Relaxed crystal structures

Ca(OH)Br (C2/m), relaxed in r2SCAN+rVV10:
{"group": "C2/m", "cell": {"a": 10.904, "b": 4.012, "c": 6.781, "beta": 107.59}, "sites": [["Ca", "4i", 0.2065, 0, 0.275], ["O", "4i", 0.3474, 0, 0.6077], ["H", "4i", 0.439, 0, 0.6298], ["Br", "4i", 0.1051, 0, 0.8168]]}

Ca2Nb2O7 (P21), relaxed in r2SCAN+rVV10:
{"group": "P2_1", "cell": {"a": 7.661, "b": 5.465, "c": 13.356, "beta": 98.35}, "sites": [["Ca", "2a", 0.2831, 0.249, 0.1236], ["Ca", "2a", 0.7699, 0.2646, 0.086], ["Ca", "2a", 0.3573, 0.7743, 0.396], ["Ca", "2a", 0.8602, 0.8469, 0.4337], ["Nb", "2a", 0.0324, 0.7632, 0.1162], ["Nb", "2a", 0.5261, 0.7625, 0.1183], ["Nb", "2a", 0.0782, 0.2823, 0.3233], ["Nb", "2a", 0.5881, 0.2867, 0.3266], ["O", "2a", 0.7778, 0.8303, 0.1108], ["O", "2a", 0.2716, 0.6608, 0.0871], ["O", "2a", 0.0499, 0.0345, 0.0203], ["O", "2a", 0.4609, 0.0325, 0.0214], ["O", "2a", 0.1193, 0.9552, 0.2257], ["O", "2a", 0.4949, 0.9531, 0.2286], ["O", "2a", 0.0163, 0.4424, 0.1803], ["O", "2a", 0.5721, 0.4396, 0.1784], ["O", "2a", 0.0723, 0.5533, 0.4047], ["O", "2a", 0.6342, 0.5805, 0.3849], ["O", "2a", 0.1363, 0.0619, 0.4279], ["O", "2a", 0.5875, 0.0835, 0.4397], ["O", "2a", 0.3269, 0.3548, 0.3024], ["O", "2a", 0.8268, 0.1764, 0.3051]]}

SrCaTi2O6 (Pmc21), relaxed in r2SCAN+rVV10:
{"group": "Pmc2_1", "cell": {"a": 7.695, "b": 5.458, "c": 5.477}, "sites": [["Ca", "2a", 0, 0.7448, 0.03], ["Sr", "2b", 0.5, 0.7519, 0.9809], ["Ti", "4c", 0.2451, 0.7537, 0.5042], ["O", "2a", 0, 0.8184, 0.4728], ["O", "2b", 0.5, 0.7037, 0.493], ["O", "4c", 0.2123, 0.4715, 0.2664], ["O", "4c", 0.2722, 0.0262, 0.7122]]}

CaPbTi2O6 (Pmc21), relaxed in r2SCAN+rVV10:
{"group": "Pmc2_1", "cell": {"a": 7.731, "b": 5.491, "c": 5.525}, "sites": [["Ca", "2a", 0, 0.7477, 0], ["Pb", "2b", 0.5, 0.7528, 0.9804], ["Ti", "4c", 0.2426, 0.7525, 0.4779], ["O", "2a", 0, 0.8143, 0.4355], ["O", "2b", 0.5, 0.7136, 0.4436], ["O", "4c", 0.2087, 0.4717, 0.2265], ["O", "4c", 0.263, 0.0305, 0.6695]]}

SrCaTi2O6 (Pmn21), relaxed in r2SCAN+rVV10:
{"group": "Pmn2_1", "cell": {"a": 7.697, "b": 5.464, "c": 5.458}, "sites": [["Ca", "2a", 0, 0.7828, 0.977], ["Sr", "2a", 0, 0.262, 0.4867], ["Ti", "4b", 0.2495, 0.2534, 0.9805], ["O", "2a", 0, 0.2373, 0.0363], ["O", "2a", 0, 0.7429, 0.4189], ["O", "4b", 0.2231, 0.0187, 0.7223], ["O", "4b", 0.2148, 0.5316, 0.7721]]}

CaPbTi2O6 (Pmn21), relaxed in r2SCAN+rVV10:
{"group": "Pmn2_1", "cell": {"a": 7.739, "b": 5.49, "c": 5.488}, "sites": [["Ca", "2a", 0, 0.7867, 0.955], ["Pb", "2a", 0, 0.257, 0.4613], ["Ti", "4b", 0.2495, 0.2558, 0.9569], ["O", "2a", 0, 0.2363, 0.0177], ["O", "2a", 0, 0.744, 0.4022], ["O", "4b", 0.225, 0.0189, 0.7068], ["O", "4b", 0.2154, 0.5336, 0.7577]]}

CaPbTi2O6 (Pm), relaxed in r2SCAN+rVV10:
{"group": "Pm", "cell": {"a": 5.49, "b": 7.726, "c": 5.506, "beta": 90.83}, "sites": [["Ca", "1a", 0, 0, 0], ["Ca", "1b", 0.4973, 0.5, 0.5678], ["Pb", "1a", 0.4902, 0, 0.525], ["Pb", "1b", 0.9959, 0.5, 0.0376], ["Ti", "2c", 0.497, 0.2495, 0.0367], ["Ti", "2c", 0.9928, 0.2496, 0.5271], ["O", "1a", 0.5576, 0, 0.0603], ["O", "1a", 0.9396, 0, 0.5604], ["O", "1b", 0.0556, 0.5, 0.5502], ["O", "1b", 0.4433, 0.5, 0.0351], ["O", "2c", 0.2013, 0.2153, 0.2679], ["O", "2c", 0.2512, 0.2235, 0.7835], ["O", "2c", 0.7016, 0.2845, 0.3335], ["O", "2c", 0.7518, 0.2734, 0.8183]]}

CaPbTi2O6 (Pc), relaxed in r2SCAN+rVV10:
{"group": "Pn", "cell": {"a": 7.762, "b": 5.486, "c": 5.481, "beta": 90.04}, "sites": [["Ca", "2a", 0.045, 0.7856, 0.965], ["Pb", "2a", 0.046, 0.2572, 0.4727], ["Ti", "2a", 0.2961, 0.2553, 0.9666], ["Ti", "2a", 0.7968, 0.2554, 0.969], ["O", "2a", 0.0376, 0.2365, 0.0264], ["O", "2a", 0.0376, 0.7442, 0.4108], ["O", "2a", 0.2621, 0.0172, 0.7162], ["O", "2a", 0.812, 0.0201, 0.715], ["O", "2a", 0.2532, 0.531, 0.7651], ["O", "2a", 0.8225, 0.5358, 0.7674]]}

CaPbTi2O6 (R3), relaxed in r2SCAN+rVV10:
{"group": "R3", "cell": {"a": 5.492, "c": 13.54}, "sites": [["Ca", "3a", 0, 0, 0.273], ["Pb", "3a", 0, 0, 0.7667], ["Ti", "3a", 0, 0, 0.0127], ["Ti", "3a", 0, 0, 0.5135], ["O", "9b", 0.13, 0.3371, 0.0822], ["O", "9b", 0.6646, 0.8946, 0.5826]]}

BaCa3Ti4O12 (Pm), relaxed in r2SCAN+rVV10:
{"group": "Pm", "cell": {"a": 5.458, "b": 7.714, "c": 5.496, "beta": 90.1}, "sites": [["Ca", "1a", 0.745, 0, 0.048], ["Ca", "1a", 0.2544, 0, 0.5386], ["Ba", "1b", 0.7516, 0.5, 0.0022], ["Ca", "1b", 0.2518, 0.5, 0.4873], ["Ti", "2c", 0.756, 0.2448, 0.5216], ["Ti", "2c", 0.2477, 0.2429, 0.0178], ["O", "1a", 0.8122, 0, 0.5114], ["O", "1a", 0.1801, 0, 0.968], ["O", "1b", 0.688, 0.5, 0.4985], ["O", "1b", 0.2761, 0.5, 0.0352], ["O", "2c", 0.4739, 0.2087, 0.2777], ["O", "2c", 0.531, 0.2143, 0.7826], ["O", "2c", 0.0393, 0.2843, 0.7132], ["O", "2c", 0.9771, 0.2527, 0.23]]}

SrCaTi2O6 (Cmcm), relaxed in r2SCAN+rVV10:
{"group": "Cmcm", "cell": {"a": 7.695, "b": 7.722, "c": 7.721}, "sites": [["Sr", "4c", 0, 0.0093, 0.25], ["Ca", "4c", 0, 0.5114, 0.25], ["Ti", "8d", 0.25, 0.25, 0], ["O", "8e", 0.2228, 0, 0], ["O", "8f", 0, 0.2816, 0.0395], ["O", "8g", 0.2099, 0.7425, 0.25]]}

SrCaTi2O6 (Pbcm), relaxed in r2SCAN+rVV10:
{"group": "Pbcm", "cell": {"a": 5.461, "b": 5.478, "c": 15.394}, "sites": [["Ca", "4d", 0.2539, 0.7941, 0.25], ["Sr", "4c", 0.2504, 0.75, 0], ["Ti", "8e", 0.2459, 0.2686, 0.1274], ["O", "4d", 0.1855, 0.2344, 0.25], ["O", "4c", 0.2923, 0.25, 0], ["O", "8e", 0.5317, 0.0317, 0.1426], ["O", "8e", 0.9711, 0.4717, 0.1152]]}
